Relaxed crystal structures

Y7NbSi8O28 (P1), relaxed in r2SCAN:
{"group": "P1", "cell": {"a": 6.91, "b": 11.747, "c": 7.655, "alpha": 106.01, "beta": 99.95, "gamma": 103.67}, "sites": [["Nb", "1a", 0.9087, 0.84, 0.3191], ["Y", "1a", 0.5846, 0.1501, 0.1791], ["Y", "1a", 0.9393, 0.3474, 0.0296], ["Y", "1a", 0.5677, 0.6518, 0.472], ["Y", "1a", 0.4129, 0.8494, 0.8217], ["Y", "1a", 0.0821, 0.1443, 0.6725], ["Y", "1a", 0.4324, 0.3497, 0.5293], ["Y", "1a", 0.0635, 0.6533, 0.979], ["Si", "1a", 0.4435, 0.3868, 0.086], ["Si", "1a", 0.0601, 0.6116, 0.4135], ["Si", "1a", 0.945, 0.8868, 0.7928], ["Si", "1a", 0.5565, 0.1131, 0.6979], ["Si", "1a", 0.9414, 0.3875, 0.588], ["Si", "1a", 0.5552, 0.6139, 0.9178], ["Si", "1a", 0.4474, 0.8893, 0.3019], ["Si", "1a", 0.0565, 0.1063, 0.1906], ["O", "1a", 0.0163, 0.0103, -0.0215], ["O", "1a", -0.0022, 0.4995, 0.4995], ["O", "1a", 0.5858, 0.7983, 0.3322], ["O", "1a", 0.9164, 0.1979, 0.1714], ["O", "1a", 0.7122, 0.2981, 0.4684], ["O", "1a", 0.7822, 0.7074, 0.0441], ["O", "1a", 0.4369, 0.4477, 0.3044], ["O", "1a", 0.0642, 0.5506, 0.1958], ["O", "1a", 0.0028, 0.9389, 0.6246], ["O", "1a", 0.489, 0.0513, 0.8536], ["O", "1a", 0.6212, 0.3182, 0.079], ["O", "1a", 0.8842, 0.6829, 0.417], ["O", "1a", 0.2019, 0.8201, 0.2454], ["O", "1a", 0.3004, 0.1813, 0.2637], ["O", "1a", 0.5103, 0.0041, 0.4981], ["O", "1a", 0.5017, 0.5011, 0.0034], ["O", "1a", 0.0791, 0.7956, 0.8283], ["O", "1a", 0.415, 0.202, 0.6684], ["O", "1a", 0.2169, 0.2947, 0.9634], ["O", "1a", 0.2876, 0.701, 0.5347], ["O", "1a", 0.9419, 0.4494, 0.8073], ["O", "1a", 0.5666, 0.5543, 0.7012], ["O", "1a", 0.5054, 0.9478, 0.1402], ["O", "1a", 0.9889, 0.0329, 0.3354], ["O", "1a", 0.1128, 0.3138, 0.5757], ["O", "1a", 0.3778, 0.682, 0.9237], ["O", "1a", 0.6999, 0.8191, 0.7419], ["O", "1a", 0.8023, 0.1831, 0.7613]]}

Y8TcSi7O28 (P1), relaxed in r2SCAN:
{"group": "P1", "cell": {"a": 6.986, "b": 11.833, "c": 7.7, "alpha": 105.54, "beta": 98.96, "gamma": 104.46}, "sites": [["Y", "1a", 0.915, 0.8493, 0.3223], ["Y", "1a", 0.5739, 0.1506, 0.1857], ["Y", "1a", 0.9058, 0.3503, 0.0152], ["Y", "1a", 0.5786, 0.6625, 0.4957], ["Y", "1a", 0.4127, 0.8469, 0.834], ["Y", "1a", 0.0482, 0.1449, 0.659], ["Y", "1a", 0.4356, 0.3605, 0.5717], ["Y", "1a", 0.055, 0.6502, 0.9755], ["Tc", "1a", 0.3962, 0.3611, 0.114], ["Si", "1a", 0.0589, 0.6141, 0.416], ["Si", "1a", 0.9508, 0.8962, 0.8092], ["Si", "1a", 0.528, 0.1069, 0.6994], ["Si", "1a", 0.9284, 0.3893, 0.5834], ["Si", "1a", 0.5505, 0.6064, 0.9265], ["Si", "1a", 0.439, 0.886, 0.308], ["Si", "1a", 0.0522, 0.1234, 0.193], ["O", "1a", 0.0244, 0.0169, -0.0037], ["O", "1a", -0.0097, 0.502, 0.5004], ["O", "1a", 0.5866, 0.8045, 0.3459], ["O", "1a", 0.8981, 0.2021, 0.1668], ["O", "1a", 0.6989, 0.3017, 0.47], ["O", "1a", 0.7758, 0.6972, 0.05], ["O", "1a", 0.4335, 0.4629, 0.3508], ["O", "1a", 0.0555, 0.5505, 0.1971], ["O", "1a", 0.0005, 0.9475, 0.6383], ["O", "1a", 0.4753, 0.0454, 0.8595], ["O", "1a", 0.6137, 0.3024, 0.0677], ["O", "1a", 0.8886, 0.6864, 0.4296], ["O", "1a", 0.1966, 0.8125, 0.2417], ["O", "1a", 0.2921, 0.2125, 0.2555], ["O", "1a", 0.476, -0.0024, 0.5004], ["O", "1a", 0.4901, 0.4761, -0.0319], ["O", "1a", 0.0808, 0.8039, 0.8421], ["O", "1a", 0.3861, 0.1937, 0.67], ["O", "1a", 0.1573, 0.28, 0.9419], ["O", "1a", 0.2852, 0.7018, 0.5399], ["O", "1a", 0.9232, 0.45, 0.8003], ["O", "1a", 0.5713, 0.5638, 0.7104], ["O", "1a", 0.5053, 0.9483, 0.1516], ["O", "1a", 0.9991, 0.0529, 0.3439], ["O", "1a", 0.1, 0.3184, 0.5735], ["O", "1a", 0.3773, 0.6778, 0.9373], ["O", "1a", 0.7068, 0.829, 0.7627], ["O", "1a", 0.7693, 0.1802, 0.7492]]}

Y8TiSi7O28 (P1), no spin, relaxed in r2SCAN:
{"group": "P1", "cell": {"a": 6.956, "b": 11.893, "c": 7.719, "alpha": 106.18, "beta": 99.4, "gamma": 103.98}, "sites": [["Y", "1a", 0.915, 0.8493, 0.3223], ["Y", "1a", 0.5876, 0.1494, 0.1847], ["Y", "1a", 0.9264, 0.3477, 0.0221], ["Y", "1a", 0.5658, 0.6561, 0.4786], ["Y", "1a", 0.4086, 0.8518, 0.8211], ["Y", "1a", 0.0676, 0.1478, 0.6668], ["Y", "1a", 0.4321, 0.3533, 0.5372], ["Y", "1a", 0.0633, 0.6521, 0.972], ["Ti", "1a", 0.4325, 0.3845, 0.0877], ["Si", "1a", 0.0543, 0.6122, 0.4122], ["Si", "1a", 0.9443, 0.8907, 0.8026], ["Si", "1a", 0.5426, 0.1118, 0.6981], ["Si", "1a", 0.9387, 0.3906, 0.5859], ["Si", "1a", 0.5595, 0.6206, 0.9119], ["Si", "1a", 0.4419, 0.8885, 0.3028], ["Si", "1a", 0.057, 0.1147, 0.1958], ["O", "1a", 0.0089, 0.005, -0.0025], ["O", "1a", -0.0029, 0.5023, 0.5013], ["O", "1a", 0.5843, 0.8026, 0.3359], ["O", "1a", 0.9151, 0.2015, 0.1688], ["O", "1a", 0.7103, 0.3016, 0.4688], ["O", "1a", 0.7864, 0.7079, 0.0346], ["O", "1a", 0.4232, 0.4548, 0.3247], ["O", "1a", 0.0544, 0.5507, 0.1936], ["O", "1a", 0.0049, 0.9482, 0.6414], ["O", "1a", 0.4857, 0.0518, 0.8571], ["O", "1a", 0.6253, 0.3087, 0.0805], ["O", "1a", 0.8794, 0.6819, 0.4203], ["O", "1a", 0.1986, 0.8156, 0.2392], ["O", "1a", 0.3009, 0.1888, 0.2615], ["O", "1a", 0.4862, 0.0005, 0.4988], ["O", "1a", 0.4968, 0.5065, -0.0092], ["O", "1a", 0.0782, 0.7994, 0.8307], ["O", "1a", 0.4054, 0.202, 0.6718], ["O", "1a", 0.1849, 0.2846, 0.9534], ["O", "1a", 0.2811, 0.7032, 0.5322], ["O", "1a", 0.9365, 0.4506, 0.8041], ["O", "1a", 0.5677, 0.5585, 0.6972], ["O", "1a", 0.5046, 0.9486, 0.1454], ["O", "1a", 0.9905, 0.0504, 0.3489], ["O", "1a", 0.111, 0.3192, 0.5765], ["O", "1a", 0.3823, 0.6878, 0.9215], ["O", "1a", 0.6989, 0.8229, 0.7454], ["O", "1a", 0.786, 0.182, 0.7524]]}

Y8TcSi7O28 (P1), relaxed in PBE0:
{"group": "P1", "cell": {"a": 6.982, "b": 11.813, "c": 7.705, "alpha": 105.59, "beta": 98.83, "gamma": 104.5}, "sites": [["Y", "1a", 0.915, 0.8493, 0.3223], ["Y", "1a", 0.5766, 0.1501, 0.185], ["Y", "1a", 0.9029, 0.3497, 0.0121], ["Y", "1a", 0.5783, 0.6621, 0.4957], ["Y", "1a", 0.4127, 0.8466, 0.8329], ["Y", "1a", 0.05, 0.1461, 0.6592], ["Y", "1a", 0.4333, 0.3597, 0.5651], ["Y", "1a", 0.0564, 0.6509, 0.9766], ["Tc", "1a", 0.396, 0.3617, 0.1131], ["Si", "1a", 0.0584, 0.614, 0.4148], ["Si", "1a", 0.9504, 0.8958, 0.8076], ["Si", "1a", 0.5285, 0.1072, 0.698], ["Si", "1a", 0.9281, 0.3897, 0.5829], ["Si", "1a", 0.5509, 0.6074, 0.9274], ["Si", "1a", 0.4394, 0.8861, 0.3071], ["Si", "1a", 0.0527, 0.123, 0.1913], ["O", "1a", 0.0224, 0.0159, -0.0047], ["O", "1a", -0.0106, 0.5022, 0.4996], ["O", "1a", 0.5871, 0.8048, 0.3456], ["O", "1a", 0.8988, 0.202, 0.1654], ["O", "1a", 0.699, 0.3016, 0.4693], ["O", "1a", 0.7773, 0.699, 0.0476], ["O", "1a", 0.4351, 0.4629, 0.3493], ["O", "1a", 0.0536, 0.5498, 0.1959], ["O", "1a", -0.0001, 0.9486, 0.6382], ["O", "1a", 0.4763, 0.0448, 0.857], ["O", "1a", 0.6118, 0.3013, 0.0682], ["O", "1a", 0.8887, 0.6868, 0.4289], ["O", "1a", 0.197, 0.8127, 0.2418], ["O", "1a", 0.2929, 0.2119, 0.2508], ["O", "1a", 0.477, -0.0012, 0.4982], ["O", "1a", 0.4923, 0.4812, -0.0215], ["O", "1a", 0.0815, 0.8041, 0.8406], ["O", "1a", 0.3871, 0.1945, 0.6691], ["O", "1a", 0.1576, 0.2825, 0.9415], ["O", "1a", 0.2851, 0.7012, 0.5382], ["O", "1a", 0.9237, 0.4509, 0.7996], ["O", "1a", 0.5668, 0.5617, 0.7102], ["O", "1a", 0.5051, 0.9483, 0.1505], ["O", "1a", 1.0007, 0.0535, 0.3434], ["O", "1a", 0.0997, 0.3187, 0.5726], ["O", "1a", 0.3781, 0.6794, 0.9371], ["O", "1a", 0.7066, 0.828, 0.7606], ["O", "1a", 0.7698, 0.1805, 0.7477]]}

Y7HfSi8O28 (P1), relaxed in r2SCAN:
{"group": "P1", "cell": {"a": 6.889, "b": 11.787, "c": 7.651, "alpha": 105.58, "beta": 100.76, "gamma": 103.41}, "sites": [["Hf", "1a", 0.9199, 0.8461, 0.3201], ["Y", "1a", 0.5812, 0.1508, 0.1772], ["Y", "1a", 0.9386, 0.3472, 0.0298], ["Y", "1a", 0.5653, 0.6521, 0.4725], ["Y", "1a", 0.4132, 0.8501, 0.8225], ["Y", "1a", 0.0869, 0.1472, 0.6777], ["Y", "1a", 0.4354, 0.351, 0.5304], ["Y", "1a", 0.0645, 0.6492, 0.9696], ["Si", "1a", 0.4442, 0.3882, 0.0872], ["Si", "1a", 0.0557, 0.6112, 0.4113], ["Si", "1a", 0.9415, 0.8878, 0.7946], ["Si", "1a", 0.5558, 0.112, 0.6974], ["Si", "1a", 0.9426, 0.387, 0.586], ["Si", "1a", 0.5603, 0.6135, 0.9184], ["Si", "1a", 0.445, 0.8892, 0.3014], ["Si", "1a", 0.0584, 0.1073, 0.1928], ["O", "1a", 0.0177, 0.0089, -0.0166], ["O", "1a", -0.0012, 0.5002, 0.5007], ["O", "1a", 0.5909, 0.8016, 0.3338], ["O", "1a", 0.9135, 0.1959, 0.1706], ["O", "1a", 0.7129, 0.2977, 0.4661], ["O", "1a", 0.7907, 0.7003, 0.0459], ["O", "1a", 0.438, 0.449, 0.3047], ["O", "1a", 0.064, 0.5502, 0.1948], ["O", "1a", -0.0125, 0.9423, 0.6252], ["O", "1a", 0.4856, 0.0519, 0.8535], ["O", "1a", 0.6227, 0.3199, 0.0804], ["O", "1a", 0.8761, 0.6797, 0.4108], ["O", "1a", 0.1953, 0.8188, 0.2392], ["O", "1a", 0.3016, 0.1846, 0.2641], ["O", "1a", 0.5009, 0.0006, 0.4996], ["O", "1a", 0.4948, 0.4991, -0.0018], ["O", "1a", 0.0777, 0.7961, 0.8249], ["O", "1a", 0.4183, 0.2034, 0.6685], ["O", "1a", 0.2168, 0.2946, 0.9658], ["O", "1a", 0.2842, 0.7014, 0.5338], ["O", "1a", 0.942, 0.4469, 0.8051], ["O", "1a", 0.569, 0.5548, 0.7011], ["O", "1a", 0.4953, 0.9505, 0.1419], ["O", "1a", 1.0049, 0.0368, 0.3448], ["O", "1a", 0.1153, 0.3142, 0.5757], ["O", "1a", 0.3847, 0.684, 0.9255], ["O", "1a", 0.6969, 0.8182, 0.7435], ["O", "1a", 0.8024, 0.1813, 0.7612]]}

Y8ReSi7O28 (P1), relaxed in r2SCAN:
{"group": "P1", "cell": {"a": 6.983, "b": 11.828, "c": 7.75, "alpha": 106.95, "beta": 99.31, "gamma": 103.72}, "sites": [["Y", "1a", 0.915, 0.8493, 0.3223], ["Y", "1a", 0.5867, 0.1545, 0.1917], ["Y", "1a", 0.9299, 0.3556, 0.0257], ["Y", "1a", 0.5651, 0.6561, 0.4672], ["Y", "1a", 0.4193, 0.8517, 0.8287], ["Y", "1a", 0.0626, 0.1509, 0.6666], ["Y", "1a", 0.4337, 0.3574, 0.5618], ["Y", "1a", 0.0711, 0.6544, 0.9727], ["Re", "1a", 0.443, 0.4003, 0.1003], ["Si", "1a", 0.0608, 0.6164, 0.4175], ["Si", "1a", 0.9498, 0.893, 0.8027], ["Si", "1a", 0.5428, 0.1126, 0.7064], ["Si", "1a", 0.9369, 0.3934, 0.586], ["Si", "1a", 0.5648, 0.6103, 0.8963], ["Si", "1a", 0.4438, 0.8916, 0.3068], ["Si", "1a", 0.0557, 0.118, 0.2001], ["O", "1a", 0.0114, 0.0088, -0.0012], ["O", "1a", 0.0001, 0.5053, 0.503], ["O", "1a", 0.5869, 0.8054, 0.3345], ["O", "1a", 0.9155, 0.2057, 0.1682], ["O", "1a", 0.7065, 0.3051, 0.4751], ["O", "1a", 0.7836, 0.6938, 0.0387], ["O", "1a", 0.3978, 0.4493, 0.3322], ["O", "1a", 0.0675, 0.557, 0.1994], ["O", "1a", 0.0089, 0.9509, 0.6426], ["O", "1a", 0.4915, 0.0556, 0.8684], ["O", "1a", 0.6537, 0.3377, 0.1265], ["O", "1a", 0.8866, 0.6866, 0.4258], ["O", "1a", 0.2012, 0.8195, 0.2411], ["O", "1a", 0.2996, 0.1884, 0.2715], ["O", "1a", 0.4887, 0.0009, 0.5073], ["O", "1a", 0.4867, 0.4671, -0.0997], ["O", "1a", 0.0862, 0.8028, 0.835], ["O", "1a", 0.4014, 0.2009, 0.6834], ["O", "1a", 0.1873, 0.3108, 0.9403], ["O", "1a", 0.287, 0.7072, 0.5384], ["O", "1a", 0.9362, 0.4544, 0.8048], ["O", "1a", 0.5884, 0.5674, 0.6831], ["O", "1a", 0.5067, 0.953, 0.1521], ["O", "1a", 0.9824, 0.0519, 0.3487], ["O", "1a", 0.1023, 0.3173, 0.5688], ["O", "1a", 0.39, 0.6797, 0.9206], ["O", "1a", 0.7054, 0.8255, 0.7453], ["O", "1a", 0.7842, 0.1858, 0.7604]]}

Y7WSi8O28 (P1), relaxed in r2SCAN:
{"group": "P1", "cell": {"a": 6.883, "b": 11.778, "c": 7.629, "alpha": 105.92, "beta": 99.81, "gamma": 103.89}, "sites": [["W", "1a", 0.9118, 0.8386, 0.3231], ["Y", "1a", 0.5803, 0.1501, 0.1781], ["Y", "1a", 0.9403, 0.3476, 0.0296], ["Y", "1a", 0.5643, 0.6507, 0.4685], ["Y", "1a", 0.4156, 0.8504, 0.8213], ["Y", "1a", 0.0786, 0.1434, 0.6689], ["Y", "1a", 0.43, 0.3501, 0.5285], ["Y", "1a", 0.0643, 0.6533, 0.977], ["Si", "1a", 0.4426, 0.3868, 0.0841], ["Si", "1a", 0.0594, 0.6104, 0.4098], ["Si", "1a", 0.9463, 0.8868, 0.79], ["Si", "1a", 0.5552, 0.1146, 0.6983], ["Si", "1a", 0.9392, 0.3874, 0.5863], ["Si", "1a", 0.5582, 0.6152, 0.9182], ["Si", "1a", 0.4475, 0.891, 0.3037], ["Si", "1a", 0.0507, 0.1044, 0.1874], ["O", "1a", 0.015, 0.0119, -0.0274], ["O", "1a", -0.0027, 0.4984, 0.4958], ["O", "1a", 0.5939, 0.8035, 0.3342], ["O", "1a", 0.9127, 0.1971, 0.1688], ["O", "1a", 0.7092, 0.2983, 0.4671], ["O", "1a", 0.7867, 0.7073, 0.0427], ["O", "1a", 0.4338, 0.4469, 0.3027], ["O", "1a", 0.0716, 0.5509, 0.1938], ["O", "1a", 0.0074, 0.9386, 0.6206], ["O", "1a", 0.4878, 0.0518, 0.8535], ["O", "1a", 0.6211, 0.319, 0.0783], ["O", "1a", 0.8773, 0.677, 0.4056], ["O", "1a", 0.2003, 0.8197, 0.2531], ["O", "1a", 0.2956, 0.1804, 0.2639], ["O", "1a", 0.5114, 0.0059, 0.4988], ["O", "1a", 0.5, 0.5015, 0.0019], ["O", "1a", 0.0805, 0.7963, 0.8271], ["O", "1a", 0.4128, 0.2024, 0.6678], ["O", "1a", 0.2159, 0.2941, 0.9608], ["O", "1a", 0.2858, 0.7015, 0.5342], ["O", "1a", 0.9406, 0.4504, 0.806], ["O", "1a", 0.5665, 0.5553, 0.6997], ["O", "1a", 0.4968, 0.9481, 0.1386], ["O", "1a", 0.9795, 0.0302, 0.3303], ["O", "1a", 0.11, 0.3133, 0.574], ["O", "1a", 0.3814, 0.6841, 0.9257], ["O", "1a", 0.7003, 0.8185, 0.737], ["O", "1a", 0.8018, 0.1849, 0.7609]]}

Y7WSi8O28 (P1), relaxed in r2SCAN0:
{"group": "P1", "cell": {"a": 6.854, "b": 11.727, "c": 7.595, "alpha": 105.91, "beta": 99.85, "gamma": 103.89}, "sites": [["W", "1a", 0.9123, 0.8389, 0.3242], ["Y", "1a", 0.58, 0.1502, 0.1782], ["Y", "1a", 0.9399, 0.3476, 0.0295], ["Y", "1a", 0.5643, 0.6507, 0.4693], ["Y", "1a", 0.416, 0.8504, 0.822], ["Y", "1a", 0.0784, 0.1436, 0.6689], ["Y", "1a", 0.43, 0.3501, 0.5287], ["Y", "1a", 0.0646, 0.6533, 0.9772], ["Si", "1a", 0.4426, 0.3871, 0.0845], ["Si", "1a", 0.0591, 0.6106, 0.4104], ["Si", "1a", 0.9466, 0.8869, 0.7909], ["Si", "1a", 0.5549, 0.1144, 0.6985], ["Si", "1a", 0.9393, 0.3875, 0.5864], ["Si", "1a", 0.5589, 0.6154, 0.9191], ["Si", "1a", 0.4474, 0.8908, 0.3043], ["Si", "1a", 0.0505, 0.1046, 0.1878], ["O", "1a", 0.0144, 0.0114, -0.0262], ["O", "1a", -0.0028, 0.4986, 0.4963], ["O", "1a", 0.5941, 0.8039, 0.3353], ["O", "1a", 0.9125, 0.1968, 0.1686], ["O", "1a", 0.7096, 0.2986, 0.4673], ["O", "1a", 0.787, 0.7075, 0.0431], ["O", "1a", 0.4339, 0.4469, 0.3028], ["O", "1a", 0.0707, 0.5509, 0.1946], ["O", "1a", 0.0076, 0.9388, 0.622], ["O", "1a", 0.4879, 0.052, 0.8537], ["O", "1a", 0.6205, 0.3191, 0.0785], ["O", "1a", 0.8779, 0.6774, 0.4067], ["O", "1a", 0.2006, 0.8195, 0.2535], ["O", "1a", 0.2951, 0.1805, 0.264], ["O", "1a", 0.5102, 0.0053, 0.4996], ["O", "1a", 0.5009, 0.502, 0.0032], ["O", "1a", 0.0809, 0.7968, 0.8279], ["O", "1a", 0.4127, 0.202, 0.6676], ["O", "1a", 0.2162, 0.2948, 0.9609], ["O", "1a", 0.2855, 0.7012, 0.5347], ["O", "1a", 0.9407, 0.4504, 0.8057], ["O", "1a", 0.5663, 0.5553, 0.7008], ["O", "1a", 0.4966, 0.9481, 0.1398], ["O", "1a", 0.9794, 0.0306, 0.3305], ["O", "1a", 0.1098, 0.3136, 0.5742], ["O", "1a", 0.3823, 0.6843, 0.9265], ["O", "1a", 0.701, 0.8185, 0.7374], ["O", "1a", 0.8011, 0.1847, 0.7608]]}

Y7TaSi8O28 (P1), relaxed in r2SCAN:
{"group": "P1", "cell": {"a": 6.89, "b": 11.779, "c": 7.638, "alpha": 105.87, "beta": 100.17, "gamma": 103.65}, "sites": [["Ta", "1a", 0.9128, 0.8418, 0.323], ["Y", "1a", 0.5829, 0.1505, 0.1779], ["Y", "1a", 0.9405, 0.3475, 0.0303], ["Y", "1a", 0.5678, 0.6521, 0.4717], ["Y", "1a", 0.413, 0.8496, 0.822], ["Y", "1a", 0.0825, 0.145, 0.673], ["Y", "1a", 0.4343, 0.3508, 0.5305], ["Y", "1a", 0.0621, 0.6518, 0.9759], ["Si", "1a", 0.444, 0.3873, 0.0862], ["Si", "1a", 0.0596, 0.6107, 0.4112], ["Si", "1a", 0.9437, 0.8873, 0.7935], ["Si", "1a", 0.5559, 0.1131, 0.6978], ["Si", "1a", 0.9426, 0.3872, 0.5867], ["Si", "1a", 0.5568, 0.6143, 0.9187], ["Si", "1a", 0.4464, 0.8899, 0.3015], ["Si", "1a", 0.0576, 0.1063, 0.1911], ["O", "1a", 0.0192, 0.0112, -0.0218], ["O", "1a", 0.0014, 0.4982, 0.4972], ["O", "1a", 0.5907, 0.8011, 0.3326], ["O", "1a", 0.9152, 0.1965, 0.1707], ["O", "1a", 0.7126, 0.2981, 0.4673], ["O", "1a", 0.7842, 0.7055, 0.0473], ["O", "1a", 0.4372, 0.4483, 0.3046], ["O", "1a", 0.068, 0.5507, 0.1941], ["O", "1a", -0.0061, 0.9392, 0.6219], ["O", "1a", 0.486, 0.0512, 0.8528], ["O", "1a", 0.6226, 0.3192, 0.0794], ["O", "1a", 0.8792, 0.678, 0.4115], ["O", "1a", 0.1986, 0.8205, 0.2459], ["O", "1a", 0.3013, 0.1832, 0.2643], ["O", "1a", 0.5082, 0.0033, 0.4987], ["O", "1a", 0.498, 0.4999, 0], ["O", "1a", 0.0782, 0.7959, 0.8267], ["O", "1a", 0.4157, 0.2025, 0.668], ["O", "1a", 0.2171, 0.2942, 0.9639], ["O", "1a", 0.2867, 0.7016, 0.5341], ["O", "1a", 0.942, 0.449, 0.806], ["O", "1a", 0.5689, 0.5557, 0.7018], ["O", "1a", 0.5006, 0.949, 0.14], ["O", "1a", 0.9958, 0.0339, 0.3385], ["O", "1a", 0.114, 0.3135, 0.576], ["O", "1a", 0.3795, 0.6831, 0.9254], ["O", "1a", 0.6986, 0.8191, 0.7429], ["O", "1a", 0.8023, 0.183, 0.7618]]}

Y7ZrSi8O28 (P1), relaxed in r2SCAN:
{"group": "P1", "cell": {"a": 6.903, "b": 11.792, "c": 7.663, "alpha": 105.73, "beta": 100.47, "gamma": 103.58}, "sites": [["Zr", "1a", 0.9182, 0.8464, 0.3222], ["Y", "1a", 0.5812, 0.1506, 0.1774], ["Y", "1a", 0.9366, 0.3476, 0.029], ["Y", "1a", 0.5652, 0.6522, 0.473], ["Y", "1a", 0.412, 0.8497, 0.8217], ["Y", "1a", 0.0857, 0.1483, 0.6777], ["Y", "1a", 0.4351, 0.3507, 0.53], ["Y", "1a", 0.0642, 0.65, 0.9711], ["Si", "1a", 0.4435, 0.3885, 0.0878], ["Si", "1a", 0.0557, 0.6112, 0.4122], ["Si", "1a", 0.942, 0.8877, 0.7975], ["Si", "1a", 0.5546, 0.1118, 0.6969], ["Si", "1a", 0.9421, 0.3871, 0.5861], ["Si", "1a", 0.5591, 0.6138, 0.9184], ["Si", "1a", 0.4456, 0.8884, 0.3008], ["Si", "1a", 0.056, 0.1086, 0.1954], ["O", "1a", 0.0109, 0.0053, -0.0099], ["O", "1a", -0.0012, 0.4997, 0.5003], ["O", "1a", 0.5876, 0.7999, 0.3342], ["O", "1a", 0.9137, 0.1978, 0.1704], ["O", "1a", 0.7128, 0.2975, 0.4662], ["O", "1a", 0.7887, 0.703, 0.0439], ["O", "1a", 0.4377, 0.4488, 0.3055], ["O", "1a", 0.0615, 0.5504, 0.195], ["O", "1a", -0.0046, 0.9445, 0.6328], ["O", "1a", 0.4861, 0.0516, 0.8536], ["O", "1a", 0.6203, 0.3194, 0.0799], ["O", "1a", 0.8771, 0.6798, 0.4149], ["O", "1a", 0.1981, 0.8177, 0.2377], ["O", "1a", 0.2999, 0.1835, 0.2636], ["O", "1a", 0.5001, 0.0006, 0.4986], ["O", "1a", 0.4979, 0.5007, 0.0016], ["O", "1a", 0.0781, 0.7961, 0.8267], ["O", "1a", 0.4172, 0.2029, 0.6684], ["O", "1a", 0.2159, 0.2961, 0.9661], ["O", "1a", 0.2839, 0.7014, 0.5339], ["O", "1a", 0.9408, 0.4472, 0.8049], ["O", "1a", 0.5672, 0.5541, 0.7013], ["O", "1a", 0.5016, 0.9497, 0.1421], ["O", "1a", 0.9976, 0.0405, 0.3484], ["O", "1a", 0.1154, 0.3151, 0.5761], ["O", "1a", 0.3831, 0.6836, 0.9247], ["O", "1a", 0.697, 0.8181, 0.7434], ["O", "1a", 0.8009, 0.1813, 0.7608]]}
